Relaxed structures: Fm-3m Pt(111) on Fm-3m HfO2(111)

12 cells of Pt(111) on 7 of HfO2(111), with [1-21] along [2-31]; the film is strained by −2.2% and −2.2% in the plane and +3.2% along its normal. The learned potential PET-MAD placed the film on the substrate, for up to three pairs of terminations. DFT then relaxed up to 6 Å on each side of the interface, with the rest of the substrate held and the rest of the film rigid, and the same atoms of each slab alone.

The interface (Hf49O98Pt72), relaxed in r2SCAN+rVV10:
219
Lattice="-1.7812 9.2553 0 -7.1247 -6.1702 0 0 0 48" pbc="T T F"
O -7.123 -4.114 7.456
O -5.342 -1.029 7.456
O -1.779 -1.029 7.456
O -7.123 2.056 7.456
O -3.56 2.056 7.456
O -5.342 5.142 7.456
O -1.779 5.141 7.456
Hf -5.346 -3.091 8.254
Hf -7.128 -0.006 8.254
Hf -3.565 -0.006 8.254
Hf -5.346 3.079 8.254
Hf -1.784 3.079 8.254
Hf -3.565 6.164 8.254
Hf -1.784 9.249 8.254
O -7.124 -2.058 8.987
O -3.561 -2.058 8.987
O -5.343 1.027 8.987
O -1.78 1.027 8.987
O -7.124 4.112 8.987
O -3.561 4.112 8.987
O -1.78 7.197 8.987
O -5.343 -3.087 10.388
O -7.125 -0.002 10.388
O -3.562 -0.002 10.388
O -5.343 3.083 10.388
O -1.781 3.083 10.388
O -3.562 6.168 10.388
O -1.781 9.254 10.388
Hf -7.131 -2.059 11.13
Hf -3.568 -2.059 11.13
Hf -5.35 1.026 11.13
Hf -1.787 1.026 11.13
Hf -7.131 4.111 11.13
Hf -3.568 4.111 11.13
Hf -1.787 7.197 11.13
O -7.125 -4.115 11.858
O -5.344 -1.03 11.858
O -1.781 -1.03 11.858
O -7.125 2.055 11.858
O -3.563 2.055 11.858
O -5.344 5.14 11.858
O -1.782 5.14 11.858
O -7.125 -2.057 13.325
O -3.562 -2.057 13.325
O -5.343 1.028 13.325
O -1.781 1.028 13.325
O -7.125 4.114 13.325
O -3.562 4.114 13.325
O -1.781 7.199 13.325
Hf -7.125 -4.114 14.053
Hf -5.343 -1.028 14.053
Hf -1.781 -1.028 14.053
Hf -7.125 2.057 14.053
Hf -3.562 2.057 14.053
Hf -5.343 5.142 14.053
Hf -1.781 5.142 14.053
O -5.343 -3.085 14.78
O -7.125 0 14.78
O -3.562 0 14.78
O 0 0 14.78
O -5.343 3.085 14.78
O -1.781 3.085 14.78
O -3.562 6.17 14.78
O -7.125 -4.114 16.234
O -5.343 -1.028 16.234
O -1.781 -1.028 16.234
O -7.125 2.057 16.234
O -3.562 2.057 16.234
O -5.343 5.142 16.234
O -1.781 5.142 16.234
Hf -5.343 -3.085 16.961
Hf -7.125 0 16.961
Hf -3.562 0 16.961
Hf 0 0 16.961
Hf -5.343 3.085 16.961
Hf -1.781 3.085 16.961
Hf -3.562 6.17 16.961
O -7.125 -2.057 17.688
O -3.562 -2.057 17.688
O -5.343 1.028 17.688
O -1.781 1.028 17.688
O -7.125 4.114 17.688
O -3.562 4.114 17.688
O -1.781 7.199 17.688
O -5.343 -3.085 19.143
O -7.125 0 19.143
O -3.562 0 19.143
O 0 0 19.143
O -5.343 3.085 19.143
O -1.781 3.085 19.143
O -3.562 6.17 19.143
Hf -7.125 -2.057 19.87
Hf -3.562 -2.057 19.87
Hf -5.343 1.028 19.87
Hf -1.781 1.028 19.87
Hf -7.125 4.114 19.87
Hf -3.562 4.114 19.87
Hf -1.781 7.199 19.87
O -7.125 -4.114 20.597
O -5.343 -1.028 20.597
O -1.781 -1.028 20.597
O -7.125 2.057 20.597
O -3.562 2.057 20.597
O -5.343 5.142 20.597
O -1.781 5.142 20.597
O -7.167 -2.032 22.036
O -7.128 4.032 22.032
O -3.502 -1.995 22.06
O -1.83 1.001 22.065
O -5.336 1.081 22.067
O -3.549 4.07 22.054
O -1.78 7.231 22.143
Hf -7.085 -4.077 22.808
Hf -5.336 -1.089 22.799
Hf -1.782 -1.003 22.787
Hf -7.103 2.063 22.79
Hf -3.561 2.062 22.795
Hf -5.373 5.15 22.798
Hf -1.789 5.115 22.781
O -5.323 -3.111 23.275
O -7.044 -0.048 23.519
O -1.751 3.057 23.539
O -3.602 6.085 23.501
O -7.147 -6.031 23.607
O -3.626 0.024 23.613
O -5.371 3.141 23.602
O -1.777 -1.12 24.885
O -7.203 1.985 24.916
O -1.768 5.175 24.907
O -5.349 -1.238 25.016
O -3.55 2.153 24.973
O -5.407 5.24 25.045
O -7.021 -3.86 25.051
Hf -7.073 -0.026 25.608
Hf -3.574 6.163 25.613
Hf -3.561 0.018 25.689
Hf -5.371 3.073 25.713
Hf -1.766 3.082 25.689
Hf -1.783 9.245 25.7
Hf -5.339 -3.113 26.075
O -5.338 0.999 26.246
O -1.768 0.989 26.225
O -7.153 4.01 26.324
O -3.506 4.167 26.465
O -1.834 7.213 26.508
O -3.44 -2.009 26.576
O -7.251 -1.852 26.627
Pt -3.091 4.418 28.589
Pt -4.801 6.562 28.611
Pt -2.093 7.066 28.62
Pt -5.672 -3.252 28.749
Pt -7.491 -1.234 28.671
Pt -1.26 2.398 28.733
Pt -4.822 -0.646 28.84
Pt -2.127 -0.119 28.772
Pt -6.582 1.4 28.806
Pt -3.927 1.872 28.778
Pt -8.37 3.48 28.772
Pt -5.715 3.924 28.76
Pt -4.022 5.492 30.923
Pt -2.238 3.437 31.042
Pt -1.292 5.962 30.958
Pt -6.667 -2.25 31.146
Pt -3.071 8.015 31.062
Pt -3.981 -1.741 31.158
Pt -5.751 0.318 31.208
Pt -3.08 0.839 31.179
Pt -0.432 1.35 31.166
Pt -7.544 2.363 31.175
Pt -4.886 2.903 31.171
Pt -6.678 4.942 31.174
Pt -3.18 4.385 33.388
Pt -4.937 6.403 33.443
Pt -2.277 6.932 33.395
Pt -5.856 -3.319 33.498
Pt -7.646 -1.249 33.46
Pt -4.933 -0.781 33.517
Pt -2.255 -0.277 33.48
Pt -6.727 1.286 33.514
Pt -4.045 1.8 33.5
Pt -1.398 2.348 33.464
Pt -8.515 3.345 33.502
Pt -5.845 3.856 33.513
Pt -7.009 -2.556 35.825
Pt -4.338 -2.042 35.825
Pt -6.119 0.015 35.825
Pt -3.447 0.529 35.825
Pt -0.775 1.043 35.825
Pt -7.9 2.071 35.825
Pt -5.228 2.586 35.825
Pt -2.556 3.1 35.825
Pt -7.009 4.642 35.825
Pt -4.338 5.156 35.825
Pt -1.666 5.671 35.825
Pt -3.447 7.727 35.825
Pt -6.709 -4.098 38.153
Pt -5.818 -1.528 38.153
Pt -3.147 -1.013 38.153
Pt -7.6 0.529 38.153
Pt -4.928 1.043 38.153
Pt -2.256 1.558 38.153
Pt -6.709 3.1 38.153
Pt -4.037 3.614 38.153
Pt -1.365 4.128 38.153
Pt -5.818 5.671 38.153
Pt -3.147 6.185 38.153
Pt -2.256 8.756 38.153
Pt -5.523 -3.067 40.521
Pt -7.304 -1.01 40.521
Pt -4.632 -0.496 40.521
Pt -1.961 0.018 40.521
Pt -6.414 1.561 40.521
Pt -3.742 2.075 40.521
Pt -1.07 2.589 40.521
Pt -8.195 3.617 40.521
Pt -5.523 4.132 40.521
Pt -2.851 4.646 40.521
Pt -4.633 6.702 40.521
Pt -1.961 7.217 40.521

The strained slab of Fm-3m Pt(111) alone (Pt72), relaxed in r2SCAN+rVV10:
72
Lattice="-1.7812 9.2553 0 -7.1247 -6.1702 0 0 0 25.6" pbc="T T F"
Pt -5.551 -3.08 6.942
Pt -7.332 -1.023 6.942
Pt -4.661 -0.509 6.942
Pt -1.988 0.005 6.942
Pt -6.441 1.547 6.942
Pt -3.77 2.062 6.942
Pt -1.098 2.576 6.942
Pt -8.223 3.604 6.942
Pt -5.551 4.118 6.942
Pt -2.879 4.633 6.942
Pt -4.661 6.689 6.942
Pt -1.989 7.204 6.942
Pt -6.748 -2.312 9.309
Pt -4.076 -1.798 9.308
Pt -5.857 0.259 9.309
Pt -3.185 0.773 9.308
Pt -0.514 1.287 9.309
Pt -7.638 2.315 9.309
Pt -4.966 2.829 9.309
Pt -2.295 3.344 9.309
Pt -6.748 4.886 9.309
Pt -4.076 5.4 9.309
Pt -1.404 5.914 9.309
Pt -3.185 7.971 9.309
Pt -5.987 -3.455 11.652
Pt -7.768 -1.399 11.652
Pt -5.096 -0.885 11.652
Pt -2.425 -0.37 11.652
Pt -6.877 1.172 11.652
Pt -4.206 1.686 11.652
Pt -1.534 2.201 11.652
Pt -8.659 3.229 11.652
Pt -5.987 3.743 11.652
Pt -3.315 4.257 11.652
Pt -5.096 6.314 11.652
Pt -2.424 6.828 11.652
Pt -7.092 -2.609 14.005
Pt -4.42 -2.094 14.005
Pt -6.201 -0.038 14.005
Pt -3.529 0.476 14.005
Pt -0.858 0.991 14.005
Pt -7.982 2.019 14.005
Pt -5.311 2.533 14.005
Pt -2.639 3.047 14.005
Pt -7.092 4.59 14.005
Pt -4.42 5.104 14.005
Pt -1.748 5.618 14.005
Pt -3.529 7.675 14.005
Pt -6.791 -4.151 16.332
Pt -5.901 -1.58 16.332
Pt -3.229 -1.066 16.332
Pt -7.682 0.477 16.332
Pt -5.01 0.991 16.332
Pt -2.338 1.505 16.332
Pt -6.791 3.048 16.332
Pt -4.12 3.562 16.332
Pt -1.448 4.076 16.332
Pt -5.901 5.619 16.332
Pt -3.229 6.133 16.332
Pt -2.338 8.704 16.332
Pt -5.606 -3.119 18.701
Pt -7.387 -1.062 18.701
Pt -4.715 -0.548 18.701
Pt -2.043 -0.034 18.701
Pt -6.496 1.508 18.701
Pt -3.824 2.023 18.701
Pt -1.153 2.537 18.701
Pt -8.277 3.565 18.701
Pt -5.606 4.079 18.701
Pt -2.934 4.594 18.701
Pt -4.715 6.65 18.701
Pt -2.043 7.165 18.701
